Relaxed structures from a DFT study of Mn on Al's site in RuAl (Pm-3m)

They can include metastable forms and reference structures, such as a clean host or a free molecule. Learned potentials proposed many of the starting structures, and made any amorphous part.

A periodic cell (Al63MnRu64, net moment 2.3 μB), relaxed in PBEsol:
128
Lattice="11.9032 0 0 0 11.9032 0 0 0 11.9032" pbc="T T T"
Ru 0.012 0.012 0.012
Ru 2.963 0.012 0.012
Ru 5.944 0 0
Ru 8.935 0 0
Ru 0.012 2.963 0.012
Ru 2.963 2.963 0.012
Ru 5.944 2.976 0
Ru 8.935 2.976 0
Ru 0 5.944 0
Ru 2.976 5.944 0
Ru 5.951 5.951 0.002
Ru 8.928 5.951 0.002
Ru 0 8.935 0
Ru 2.976 8.935 0
Ru 5.951 8.928 0.002
Ru 8.928 8.928 0.002
Mn 1.488 1.488 1.488
Al 4.46 1.488 1.488
Al 7.44 1.488 1.488
Al 10.419 1.488 1.488
Al 1.488 4.46 1.488
Al 4.463 4.463 1.488
Al 7.44 4.46 1.488
Al 10.416 4.463 1.488
Al 1.488 7.44 1.488
Al 4.46 7.44 1.488
Al 7.44 7.44 1.488
Al 10.419 7.44 1.488
Al 1.488 10.419 1.488
Al 4.463 10.416 1.488
Al 7.44 10.419 1.488
Al 10.416 10.416 1.488
Ru 0.012 0.012 2.963
Ru 2.963 0.012 2.963
Ru 5.944 0 2.976
Ru 8.935 0 2.976
Ru 0.012 2.963 2.963
Ru 2.963 2.963 2.963
Ru 5.944 2.976 2.976
Ru 8.935 2.976 2.976
Ru 0 5.944 2.976
Ru 2.976 5.944 2.976
Ru 5.951 5.951 2.974
Ru 8.928 5.951 2.974
Ru 0 8.935 2.976
Ru 2.976 8.935 2.976
Ru 5.951 8.928 2.974
Ru 8.928 8.928 2.974
Al 1.488 1.488 4.46
Al 4.463 1.488 4.463
Al 7.44 1.488 4.46
Al 10.416 1.488 4.463
Al 1.488 4.463 4.463
Al 4.471 4.471 4.471
Al 7.44 4.463 4.463
Al 10.408 4.471 4.471
Al 1.488 7.44 4.46
Al 4.463 7.44 4.463
Al 7.44 7.44 4.46
Al 10.416 7.44 4.463
Al 1.488 10.416 4.463
Al 4.471 10.408 4.471
Al 7.44 10.416 4.463
Al 10.408 10.408 4.471
Ru 0 0 5.944
Ru 2.976 0 5.944
Ru 0 2.976 5.944
Ru 2.976 2.976 5.944
Ru 5.951 0.002 5.951
Ru 8.928 0.002 5.951
Ru 5.951 2.974 5.951
Ru 8.928 2.974 5.951
Ru 0.002 5.951 5.951
Ru 2.974 5.951 5.951
Ru 5.954 5.954 5.954
Ru 8.925 5.954 5.954
Ru 0.002 8.928 5.951
Ru 2.974 8.928 5.951
Ru 5.954 8.925 5.954
Ru 8.925 8.925 5.954
Al 1.488 1.488 7.44
Al 4.46 1.488 7.44
Al 7.44 1.488 7.44
Al 10.419 1.488 7.44
Al 1.488 4.46 7.44
Al 4.463 4.463 7.44
Al 7.44 4.46 7.44
Al 10.416 4.463 7.44
Al 1.488 7.44 7.44
Al 4.46 7.44 7.44
Al 7.44 7.44 7.44
Al 10.419 7.44 7.44
Al 1.488 10.419 7.44
Al 4.463 10.416 7.44
Al 7.44 10.419 7.44
Al 10.416 10.416 7.44
Ru 0 0 8.935
Ru 2.976 0 8.935
Ru 5.951 0.002 8.928
Ru 8.928 0.002 8.928
Ru 0 2.976 8.935
Ru 2.976 2.976 8.935
Ru 5.951 2.974 8.928
Ru 8.928 2.974 8.928
Ru 0.002 5.951 8.928
Ru 2.974 5.951 8.928
Ru 5.954 5.954 8.925
Ru 8.925 5.954 8.925
Ru 0.002 8.928 8.928
Ru 2.974 8.928 8.928
Ru 5.954 8.925 8.925
Ru 8.925 8.925 8.925
Al 1.488 1.488 10.419
Al 4.463 1.488 10.416
Al 7.44 1.488 10.419
Al 10.416 1.488 10.416
Al 1.488 4.463 10.416
Al 4.471 4.471 10.408
Al 7.44 4.463 10.416
Al 10.408 4.471 10.408
Al 1.488 7.44 10.419
Al 4.463 7.44 10.416
Al 7.44 7.44 10.419
Al 10.416 7.44 10.416
Al 1.488 10.416 10.416
Al 4.471 10.408 10.408
Al 7.44 10.416 10.416
Al 10.408 10.408 10.408

A periodic cell (Al63MnRu64, net moment 1.9 μB), relaxed in r2SCAN:
128
Lattice="11.9309 0 0 0 11.9309 0 0 0 11.9309" pbc="T T T"
Ru 0.007 0.007 0.007
Ru 2.976 0.007 0.007
Ru 5.959 -0.001 -0.001
Ru 8.954 -0.001 -0.001
Ru 0.007 2.976 0.007
Ru 2.976 2.976 0.007
Ru 5.959 2.984 -0.001
Ru 8.954 2.984 -0.001
Ru -0.001 5.959 -0.001
Ru 2.984 5.959 -0.001
Ru 5.966 5.966 0.002
Ru 8.948 5.966 0.002
Ru 5.966 8.948 0.002
Ru 8.948 8.948 0.002
Ru -0.001 8.954 -0.001
Ru 2.984 8.954 -0.001
Mn 1.491 1.491 1.491
Al 4.471 1.491 1.491
Al 7.457 1.491 1.491
Al 10.442 1.491 1.491
Al 1.491 4.471 1.491
Al 4.475 4.475 1.491
Al 7.457 4.47 1.491
Al 10.439 4.475 1.491
Al 1.491 7.457 1.491
Al 4.47 7.457 1.491
Al 7.457 7.457 1.491
Al 10.444 7.457 1.491
Al 1.491 10.442 1.491
Al 4.475 10.439 1.491
Al 7.457 10.444 1.491
Al 10.439 10.439 1.491
Ru 0.007 0.007 2.976
Ru 2.976 0.007 2.976
Ru 5.959 -0.001 2.984
Ru 8.954 -0.001 2.984
Ru 0.007 2.976 2.976
Ru 2.976 2.976 2.976
Ru 5.959 2.984 2.984
Ru 8.954 2.984 2.984
Ru -0.001 5.959 2.984
Ru 2.984 5.959 2.984
Ru 5.966 5.966 2.981
Ru 8.948 5.966 2.981
Ru 5.966 8.948 2.981
Ru 8.948 8.948 2.981
Ru -0.001 8.954 2.984
Ru 2.984 8.954 2.984
Al 1.491 1.491 4.471
Al 4.475 1.491 4.475
Al 7.457 1.491 4.47
Al 10.439 1.491 4.475
Al 1.491 4.475 4.475
Al 4.484 4.484 4.484
Al 7.457 4.474 4.474
Al 10.43 4.484 4.484
Al 1.491 7.457 4.47
Al 4.474 7.457 4.474
Al 7.457 7.457 4.471
Al 10.44 7.457 4.474
Al 1.491 10.439 4.475
Al 4.484 10.43 4.484
Al 7.457 10.44 4.474
Al 10.43 10.43 4.484
Ru -0.001 -0.001 5.959
Ru 2.984 -0.001 5.959
Ru 5.966 0.002 5.966
Ru 8.948 0.002 5.966
Ru -0.001 2.984 5.959
Ru 2.984 2.984 5.959
Ru 5.966 2.981 5.966
Ru 8.948 2.981 5.966
Ru 0.002 5.966 5.966
Ru 2.981 5.966 5.966
Ru 5.968 5.968 5.968
Ru 8.946 5.968 5.968
Ru 0.002 8.948 5.966
Ru 2.981 8.948 5.966
Ru 5.968 8.946 5.968
Ru 8.946 8.946 5.968
Al 1.491 1.491 7.457
Al 4.47 1.491 7.457
Al 7.457 1.491 7.457
Al 10.444 1.491 7.457
Al 1.491 4.47 7.457
Al 4.474 4.474 7.457
Al 7.457 4.471 7.457
Al 10.44 4.474 7.457
Al 1.491 7.457 7.457
Al 4.471 7.457 7.457
Al 7.457 7.457 7.457
Al 10.442 7.457 7.457
Al 1.491 10.444 7.457
Al 4.474 10.44 7.457
Al 7.457 10.442 7.457
Al 10.44 10.44 7.457
Ru 5.966 0.002 8.948
Ru 8.948 0.002 8.948
Ru 5.966 2.981 8.948
Ru 8.948 2.981 8.948
Ru 0.002 5.966 8.948
Ru 2.981 5.966 8.948
Ru 5.968 5.968 8.946
Ru 8.946 5.968 8.946
Ru 0.002 8.948 8.948
Ru 2.981 8.948 8.948
Ru 5.968 8.946 8.946
Ru 8.946 8.946 8.946
Ru -0.001 -0.001 8.954
Ru 2.984 -0.001 8.954
Ru -0.001 2.984 8.954
Ru 2.984 2.984 8.954
Al 1.491 1.491 10.442
Al 4.475 1.491 10.439
Al 7.457 1.491 10.444
Al 10.439 1.491 10.439
Al 1.491 4.475 10.439
Al 4.484 4.484 10.43
Al 7.457 4.474 10.44
Al 10.43 4.484 10.43
Al 1.491 7.457 10.444
Al 4.474 7.457 10.44
Al 7.457 7.457 10.442
Al 10.44 7.457 10.44
Al 1.491 10.439 10.439
Al 4.484 10.43 10.43
Al 7.457 10.44 10.44
Al 10.43 10.43 10.43

A periodic cell (Al63MnRu64, net moment 2.2 μB), relaxed in RPBE:
128
Lattice="12.0847 0 0 0 12.0847 0 0 0 12.0847" pbc="T T T"
Ru 0.009 0.009 0.009
Ru 3.012 0.009 0.009
Ru 6.035 0 0
Ru 9.071 0 0
Ru 0.009 3.012 0.009
Ru 3.012 3.012 0.009
Ru 6.035 3.022 0
Ru 9.071 3.022 0
Ru 0 6.035 0
Ru 3.022 6.035 0
Ru 6.042 6.042 0.002
Ru 9.063 6.042 0.002
Ru 0 9.071 0
Ru 3.022 9.071 0
Ru 6.042 9.063 0.002
Ru 9.063 9.063 0.002
Mn 1.511 1.511 1.511
Al 4.526 1.511 1.511
Al 7.553 1.511 1.511
Al 10.58 1.511 1.511
Al 1.511 4.526 1.511
Al 4.532 4.532 1.511
Al 7.553 4.528 1.511
Al 10.574 4.532 1.511
Al 1.511 7.553 1.511
Al 4.528 7.553 1.511
Al 7.553 7.553 1.511
Al 10.578 7.553 1.511
Al 1.511 10.58 1.511
Al 4.532 10.574 1.511
Al 7.553 10.578 1.511
Al 10.574 10.574 1.511
Ru 0.009 0.009 3.012
Ru 3.012 0.009 3.012
Ru 6.035 0 3.022
Ru 9.071 0 3.022
Ru 0.009 3.012 3.012
Ru 3.012 3.012 3.012
Ru 6.035 3.022 3.022
Ru 9.071 3.022 3.022
Ru 0 6.035 3.022
Ru 3.022 6.035 3.022
Ru 6.042 6.042 3.02
Ru 9.063 6.042 3.02
Ru 0 9.071 3.022
Ru 3.022 9.071 3.022
Ru 6.042 9.063 3.02
Ru 9.063 9.063 3.02
Al 1.511 1.511 4.526
Al 4.532 1.511 4.532
Al 7.553 1.511 4.528
Al 10.574 1.511 4.532
Al 1.511 4.532 4.532
Al 4.541 4.541 4.541
Al 7.553 4.531 4.531
Al 10.565 4.541 4.541
Al 1.511 7.553 4.528
Al 4.531 7.553 4.531
Al 7.553 7.553 4.529
Al 10.575 7.553 4.531
Al 1.511 10.574 4.532
Al 4.541 10.565 4.541
Al 7.553 10.575 4.531
Al 10.565 10.565 4.541
Ru 0 0 6.035
Ru 3.022 0 6.035
Ru 6.042 0.002 6.042
Ru 9.063 0.002 6.042
Ru 0 3.022 6.035
Ru 3.022 3.022 6.035
Ru 6.042 3.02 6.042
Ru 9.063 3.02 6.042
Ru 0.002 6.042 6.042
Ru 3.02 6.042 6.042
Ru 6.045 6.045 6.045
Ru 9.061 6.045 6.045
Ru 0.002 9.063 6.042
Ru 3.02 9.063 6.042
Ru 6.045 9.061 6.045
Ru 9.061 9.061 6.045
Al 1.511 1.511 7.553
Al 4.528 1.511 7.553
Al 7.553 1.511 7.553
Al 10.578 1.511 7.553
Al 1.511 4.528 7.553
Al 4.531 4.531 7.553
Al 7.553 4.529 7.553
Al 10.575 4.531 7.553
Al 1.511 7.553 7.553
Al 4.529 7.553 7.553
Al 7.553 7.553 7.553
Al 10.577 7.553 7.553
Al 1.511 10.578 7.553
Al 4.531 10.575 7.553
Al 7.553 10.577 7.553
Al 10.575 10.575 7.553
Ru 0 0 9.071
Ru 3.022 0 9.071
Ru 6.042 0.002 9.063
Ru 9.063 0.002 9.063
Ru 0 3.022 9.071
Ru 3.022 3.022 9.071
Ru 6.042 3.02 9.063
Ru 9.063 3.02 9.063
Ru 0.002 6.042 9.063
Ru 3.02 6.042 9.063
Ru 6.045 6.045 9.061
Ru 9.061 6.045 9.061
Ru 0.002 9.063 9.063
Ru 3.02 9.063 9.063
Ru 6.045 9.061 9.061
Ru 9.061 9.061 9.061
Al 1.511 1.511 10.58
Al 4.532 1.511 10.574
Al 7.553 1.511 10.578
Al 10.574 1.511 10.574
Al 1.511 4.532 10.574
Al 4.541 4.541 10.565
Al 7.553 4.531 10.575
Al 10.565 4.541 10.565
Al 1.511 7.553 10.578
Al 4.531 7.553 10.575
Al 7.553 7.553 10.577
Al 10.575 7.553 10.575
Al 1.511 10.574 10.574
Al 4.541 10.565 10.565
Al 7.553 10.575 10.575
Al 10.565 10.565 10.565
